Relaxed structures: Pm-3m YZn(111) on Fm-3m Cu(111)

1 cell of YZn(111) on 4 of Cu(111), with [1-10] along [10-1]; the film is strained by +0.5% and +0.5% in the plane and −0.2% along its normal. The learned potential PET-MAD placed the film on the substrate, for up to three pairs of terminations. DFT then relaxed up to 6 Å on each side of the interface, with the rest of the substrate held and the rest of the film rigid, and the same atoms of each slab alone.

The strained slab of Pm-3m YZn(111) alone (6 Y and 6 Zn atoms), relaxed in r2SCAN+rVV10:
12
Lattice="5.0479 0 0 -2.5239 4.3716 0 0 0 24" pbc="T T F"
Zn 2.538 1.464 6.604
Y 0.009 2.923 7.321
Zn 0.012 0.007 8.132
Y 2.535 1.464 9.373
Zn 0.009 2.923 10.363
Y 0.015 0.004 11.375
Zn 2.536 1.464 12.398
Y 0.01 2.92 13.404
Zn 0.013 0.007 14.439
Y 2.538 1.462 15.465
Zn 0.011 2.919 16.517
Y 0.009 0.005 17.382

The interface (24 Cu, 6 Y and 6 Zn atoms), relaxed in r2SCAN+rVV10:
36
Lattice="5.0479 0 0 -2.5239 4.3716 0 0 0 35.84" pbc="T T F"
Cu 1.262 0.724 6.531
Cu 3.787 0.724 6.531
Cu 0.001 2.909 6.531
Cu 2.525 2.909 6.531
Cu 0 1.452 8.559
Cu 2.524 1.452 8.559
Cu -1.262 3.638 8.559
Cu 1.262 3.638 8.559
Cu 0.005 0.002 10.591
Cu 2.529 0.002 10.591
Cu -1.257 2.188 10.591
Cu 1.267 2.188 10.591
Cu 2.53 2.917 12.588
Cu 1.256 0.737 12.654
Cu 3.802 0.736 12.655
Cu 0.006 2.904 12.656
Cu 2.533 1.515 14.637
Cu -1.302 3.615 14.64
Cu 1.324 3.613 14.636
Cu 0.012 1.456 14.885
Cu 2.539 0.001 16.353
Cu 0.017 0 17.009
Cu -1.245 2.184 17.033
Cu 1.277 2.184 17.011
Y 0.026 4.366 18.796
Zn 2.544 2.913 19.273
Y 0.019 1.457 20.486
Zn 2.542 0.002 21.699
Y 2.546 2.913 22.437
Zn 0.036 1.448 23.536
Y 0.04 4.36 24.609
Zn 2.564 2.905 25.627
Y 0.042 1.444 26.614
Zn 0.041 4.358 27.792
Y 2.567 2.903 28.698
Zn 0.041 1.446 29.36

The strained slab of Pm-3m YZn(111) alone (6 Y and 6 Zn atoms), relaxed in r2SCAN+rVV10:
12
Lattice="5.0479 0 0 -2.5239 4.3716 0 0 0 24" pbc="T T F"
Y 0.023 4.369 6.603
Zn 2.543 2.914 7.491
Y 0.02 1.458 8.575
Zn 2.542 0.003 9.58
Y 2.539 2.919 10.609
Zn 0.018 1.461 11.6
Y 2.544 0.002 12.635
Zn 2.543 2.919 13.654
Y 0.022 1.458 14.641
Zn 2.545 0 15.819
Y 2.547 2.916 16.725
Zn 0.021 1.46 17.387
